Relaxed point defects in Cu2ZnSiTe4 (I-42m)

Each is one defect in a periodic cell, named by the atoms that it adds and removes. Nearby atoms may have rearranged, and its site needn't be the most stable one. Unless it was free, the lattice is the bulk crystal's, which may come from another functional.

One interstitial Ga atom (Cu12GaSi6Te24Zn6, charge +3), relaxed in r2SCAN+rVV10:
49
Lattice="2.9735 -8.9206 -5.9212 2.9735 8.9206 -5.9212 8.9206 -2.9735 5.9212" pbc="T T T"
Cu 8.865 0.008 -8.905
Cu 6.097 -2.855 -8.738
Te 10.407 -1.387 -7.471
Te 7.359 1.433 -7.465
Te 4.518 4.52 -7.505
Te 7.463 -4.499 -7.417
Te 4.502 -1.449 -7.378
Si 5.92 -5.923 -5.962
Zn 8.927 -2.884 -5.892
Si 5.986 0.007 -5.889
Si 11.882 0.003 -5.926
Zn 8.926 2.879 -5.937
Zn 3.184 2.98 -5.904
Si 5.925 5.948 -5.932
Te 7.435 4.507 -4.452
Te 7.319 -7.357 -4.375
Te 4.513 -4.5 -4.411
Te 13.374 -1.382 -4.404
Te 10.44 1.407 -4.352
Te 4.483 7.423 -4.444
Te 10.408 -4.428 -4.331
Te 7.408 -1.408 -4.312
Te 4.513 1.383 -4.327
Cu 12.083 -3.042 -3.067
Cu 5.886 3.068 -3.097
Cu 8.94 -5.99 -2.99
Cu 3.006 -5.92 -2.96
Cu 5.977 -3.009 -2.994
Cu 11.867 2.952 -2.969
Cu 2.946 -0.039 -2.933
Cu 8.942 -0.005 -2.787
Cu 8.769 5.87 -2.825
Te 10.36 -7.525 -1.586
Te 7.44 -4.509 -1.59
Te 4.395 -1.605 -1.599
Te 1.526 1.565 -1.622
Te 10.41 4.466 -1.571
Te 10.445 -1.664 -1.483
Te 7.424 1.635 -1.473
Zn 11.895 -11.808 -0.036
Zn 11.872 -6.019 -0.019
Si 8.898 -3.197 -0.009
Zn 5.692 -0.005 -0.011
Ga 8.953 -0.01 0.037
Si 8.921 3.197 0.021
Te 7.376 -1.655 1.485
Te 10.438 1.698 1.533
Te 10.382 -4.487 1.555
Cu 8.91 -0.003 2.781

One interstitial Ga atom (Cu12GaSi6Te24Zn6, charge -1), relaxed in r2SCAN+rVV10:
49
Lattice="2.9735 -8.9206 -5.9212 2.9735 8.9206 -5.9212 8.9206 -2.9735 5.9212" pbc="T T T"
Cu 5.871 -2.934 -8.861
Cu 8.869 -0.028 -8.888
Cu 5.943 3.025 -8.817
Te 7.41 -4.446 -7.528
Te 4.465 -1.431 -7.399
Te 7.414 1.465 -7.447
Te 4.586 4.598 -7.373
Te 10.44 -1.443 -7.297
Si 5.912 -5.835 -5.958
Zn 3.028 3.043 -5.963
Zn 8.867 -3.023 -5.866
Si 5.956 0.026 -5.915
Si 11.933 0.036 -5.804
Te 7.35 -7.336 -4.473
Te 4.457 -4.459 -4.396
Te 10.463 -4.514 -4.361
Te 7.419 -1.399 -4.385
Te 4.521 1.49 -4.406
Te 7.536 4.232 -4.377
Te 4.229 7.557 -4.385
Te 13.382 -1.429 -4.341
Te 10.478 1.485 -4.331
Cu 8.928 -6.009 -2.984
Cu 6.006 -3.002 -3.033
Cu 11.912 -2.966 -2.956
Cu 2.996 0.026 -3.028
Cu 8.942 0.025 -2.933
Cu 5.97 2.924 -2.896
Cu 11.931 2.988 -2.878
Cu 8.864 5.89 -2.948
Te 4.466 -1.528 -1.687
Te 7.53 -4.425 -1.576
Te 1.56 1.562 -1.588
Te 10.365 -7.515 -1.532
Te 10.411 -1.504 -1.541
Te 7.498 1.512 -1.474
Te 10.387 4.455 -1.506
Zn 5.938 -0.048 -0.066
Zn 11.856 -11.74 -0.045
Zn 6.078 -6.014 -0.028
Zn 11.856 -5.954 0.01
Si 9.02 -3.02 -0.015
Si 8.946 3.003 0.014
Si 3.096 -2.85 0.192
Te 10.393 -4.453 1.55
Te 7.539 -1.61 1.478
Te 10.354 1.532 1.534
Ga 4.481 -1.456 1.607
Cu 8.898 -0.021 2.925

One interstitial Ga atom (Cu12GaSi6Te24Zn6, atomic moments summing to 0.6 μB), relaxed in r2SCAN+rVV10:
49
Lattice="2.9735 -8.9206 -5.9212 2.9735 8.9206 -5.9212 8.9206 -2.9735 5.9212" pbc="T T T"
Cu 5.894 -2.957 -8.858
Cu 8.889 -0.015 -8.871
Te 7.39 -4.48 -7.492
Te 7.405 1.465 -7.45
Te 4.483 -1.429 -7.426
Te 4.573 4.587 -7.395
Te 10.439 -1.451 -7.295
Si 5.901 -5.88 -5.954
Zn 3.018 3.035 -5.953
Si 5.952 0.021 -5.92
Zn 8.853 -3.035 -5.849
Te 7.366 -7.317 -4.44
Te 4.477 -4.477 -4.4
Te 10.463 -4.506 -4.353
Te 7.414 -1.397 -4.379
Te 4.513 1.48 -4.41
Te 7.467 4.312 -4.38
Te 4.313 7.491 -4.387
Te 13.365 -1.412 -4.341
Te 10.493 1.47 -4.331
Cu 8.933 -5.975 -2.957
Cu 6.006 -3.003 -3.035
Cu 2.991 0.019 -3.032
Cu 2.974 -5.894 -2.907
Cu 11.907 -2.956 -2.949
Cu 8.947 0.02 -2.937
Cu 5.945 2.933 -2.907
Cu 11.929 2.993 -2.887
Cu 8.884 5.905 -2.943
Te 4.468 -1.526 -1.689
Te 7.505 -4.421 -1.556
Te 1.554 1.532 -1.574
Te 10.369 -7.509 -1.543
Te 10.396 -1.509 -1.529
Te 7.509 1.536 -1.505
Te 10.38 4.441 -1.504
Zn 5.959 -0.01 -0.077
Zn 11.856 -11.776 -0.021
Zn 6.05 -6.007 -0.01
Zn 11.872 -5.95 -0.002
Si 8.998 -3.017 -0.02
Si 8.936 3.001 0.023
Si 8.965 -8.877 0.086
Si 3.087 -2.857 0.103
Te 10.383 -4.445 1.538
Te 7.552 -1.588 1.493
Te 10.358 1.532 1.534
Ga 4.496 -1.441 1.613
Cu 8.923 -0.015 2.946

One interstitial Ga atom (Cu12GaSi6Te24Zn6, charge +2, atomic moments summing to 0.7 μB), relaxed in r2SCAN+rVV10:
49
Lattice="2.9735 -8.9206 -5.9212 2.9735 8.9206 -5.9212 8.9206 -2.9735 5.9212" pbc="T T T"
Cu 6.096 -2.848 -8.754
Te 10.415 -1.403 -7.456
Te 7.372 1.442 -7.463
Te 4.513 4.514 -7.49
Te 7.44 -4.49 -7.418
Te 4.513 -1.446 -7.399
Si 5.926 -5.93 -5.949
Zn 8.926 -2.908 -5.881
Si 5.979 0.01 -5.895
Zn 8.92 2.912 -5.918
Zn 3.126 2.994 -5.892
Si 5.924 5.956 -5.931
Te 7.349 -7.373 -4.393
Te 4.51 -4.502 -4.405
Te 13.372 -1.4 -4.41
Te 10.44 1.415 -4.359
Te 7.397 4.51 -4.44
Te 4.505 7.437 -4.431
Te 10.421 -4.457 -4.345
Te 7.399 -1.415 -4.327
Te 4.502 1.395 -4.347
Cu 12.06 -3.049 -3.066
Cu 5.861 3.068 -3.078
Cu 5.923 -8.903 -2.968
Cu 8.929 -5.983 -2.983
Cu 2.993 -5.927 -2.963
Cu 5.967 -3.001 -2.979
Cu 2.941 -0.035 -2.954
Cu 11.873 2.951 -2.964
Cu 8.938 -0.009 -2.821
Cu 8.778 5.865 -2.836
Te 10.359 -7.521 -1.579
Te 7.445 -4.494 -1.574
Te 4.39 -1.588 -1.592
Te 1.533 1.559 -1.605
Te 10.398 4.448 -1.561
Te 10.467 -1.663 -1.529
Te 7.405 1.646 -1.54
Si 8.912 -8.913 -0.001
Zn 11.877 -6.01 -0.028
Si 8.906 -3.147 -0.007
Zn 5.765 -0.01 -0.036
Ga 8.946 -0.004 0.026
Si 8.923 3.133 0.017
Te 10.38 -4.485 1.543
Te 7.366 -1.66 1.531
Te 10.458 1.692 1.587
Cu 8.916 -0.004 2.813
Zn 8.935 -2.909 5.876

One interstitial Ga atom (Cu32GaSi16Te64Zn16, charge +1), relaxed in r2SCAN+rVV10:
129
Lattice="0 -11.8941 -11.8424 -11.8941 0 -11.8424 11.8941 0 -11.8424" pbc="T T T"
Cu -2.946 -11.855 -32.545
Te 1.452 -10.447 -31.167
Si 0.019 -11.877 -29.623
Te -1.434 -10.458 -28.088
Te 4.51 -10.45 -28.09
Te 1.446 -7.386 -28.093
Cu 2.974 -11.888 -26.673
Cu 0.015 -8.929 -26.674
Cu 5.943 -8.928 -26.652
Cu 2.971 -5.957 -26.653
Te -4.412 -10.378 -25.251
Te 1.538 -10.364 -25.244
Te 7.489 -10.364 -25.248
Te -1.52 -7.49 -25.249
Te 4.419 -7.48 -25.23
Te 1.533 -4.413 -25.246
Zn 0.003 -11.892 -23.716
Zn 5.905 -11.842 -23.732
Si -2.931 -8.977 -23.734
Si 2.972 -8.923 -23.707
Zn 0.053 -5.996 -23.73
Te -7.483 -10.364 -22.167
Te -1.514 -10.38 -22.163
Te 4.404 -10.351 -22.158
Te 10.37 -10.352 -22.164
Te -4.414 -7.581 -22.19
Te 1.545 -7.492 -22.156
Te 7.485 -7.482 -22.16
Te -1.431 -4.401 -22.181
Te 4.414 -4.411 -22.162
Te 1.543 -1.526 -22.164
Ga -4.535 -4.535 -22.098
Cu 2.967 -11.886 -20.74
Cu -5.969 -8.95 -20.71
Cu -0.001 -8.923 -20.742
Cu 5.945 -8.916 -20.743
Cu 2.985 -5.953 -20.743
Cu -2.959 -5.943 -20.739
Cu 0.04 -2.951 -20.706
Te -4.495 -10.459 -19.315
Te 1.442 -10.446 -19.313
Te 7.384 -10.439 -19.311
Te -7.388 -7.386 -19.318
Te -1.442 -7.401 -19.306
Te 4.506 -7.393 -19.314
Te 10.455 -7.388 -19.318
Te 1.457 -4.514 -19.313
Te 7.392 -4.505 -19.318
Te -1.424 -1.429 -19.306
Te 4.51 -1.443 -19.315
Te -4.474 -4.472 -19.161
Si -5.949 -11.892 -17.786
Si -0.001 -11.892 -17.784
Si 5.949 -11.888 -17.782
Zn -8.925 -8.928 -17.774
Zn -2.981 -8.93 -17.768
Zn 2.975 -8.92 -17.772
Zn 8.935 -8.917 -17.775
Si 0.002 -5.942 -17.784
Si 5.949 -5.946 -17.79
Zn 2.977 -2.963 -17.776
Si -5.983 -5.981 -17.73
Zn -2.889 -2.889 -17.681
Te 7.382 -7.398 -16.254
Te 4.497 -4.515 -16.254
Te -1.439 -10.454 -16.243
Te 4.506 -10.462 -16.242
Te -4.508 -7.397 -16.224
Te 1.43 -7.387 -16.246
Te -7.397 -4.506 -16.223
Te -1.43 -4.522 -16.221
Te 10.466 -4.509 -16.246
Te -4.524 -1.43 -16.224
Te 1.44 -1.436 -16.246
Te 7.387 -1.431 -16.247
Cu 8.943 -5.977 -14.858
Cu 5.922 -2.958 -14.859
Cu -0.003 -8.921 -14.819
Cu 5.954 -8.933 -14.828
Cu -2.977 -5.952 -14.803
Cu 2.957 -5.939 -14.83
Cu -5.951 -2.976 -14.802
Cu -0.003 -2.962 -14.825
Cu -2.964 -0.003 -14.826
Te 7.481 -4.416 -13.506
Te 1.521 -10.371 -13.399
Te -1.528 -7.482 -13.389
Te 4.382 -7.509 -13.426
Te -4.416 -4.416 -13.387
Te 1.516 -4.411 -13.407
Te -7.484 -1.53 -13.39
Te -1.531 -1.529 -13.398
Te 4.413 -1.525 -13.406
Te 10.376 -1.524 -13.396
Zn 0.003 -11.893 -11.853
Si -2.976 -8.92 -11.858
Si 2.956 -8.936 -11.861
Zn 5.901 -5.979 -11.946
Si -8.921 -2.977 -11.858
Si -2.973 -2.97 -11.86
Si 8.91 -2.986 -11.883
Si 2.912 -2.923 -11.892
Zn -5.946 -0.005 -11.851
Zn -5.946 -5.948 -11.845
Zn -0.004 -5.945 -11.849
Te 1.531 -7.482 -10.322
Te -1.535 -4.41 -10.322
Te 4.311 -4.405 -10.349
Te -4.412 -1.535 -10.319
Te 1.512 -1.51 -10.315
Te 7.495 -1.43 -10.337
Cu 0.004 -8.917 -8.893
Cu 2.945 -5.963 -8.869
Cu -2.97 -5.946 -8.897
Cu -5.945 -2.974 -8.896
Cu -0.01 -2.966 -8.899
Cu 5.948 -2.953 -8.893
Cu -8.912 -0.001 -8.893
Cu -2.967 -0.007 -8.9
Te 1.434 -4.492 -7.471
Te -1.446 -1.444 -7.465
Te 4.49 -1.438 -7.463
Si 0.002 -5.949 -5.944
Zn -2.977 -2.978 -5.928
Zn 2.964 -2.98 -5.924
Te 1.439 -1.437 -4.402
Cu 0.003 -2.97 -2.98
Cu -2.964 -0.004 -2.98
Cu 2.971 -0.003 -2.975
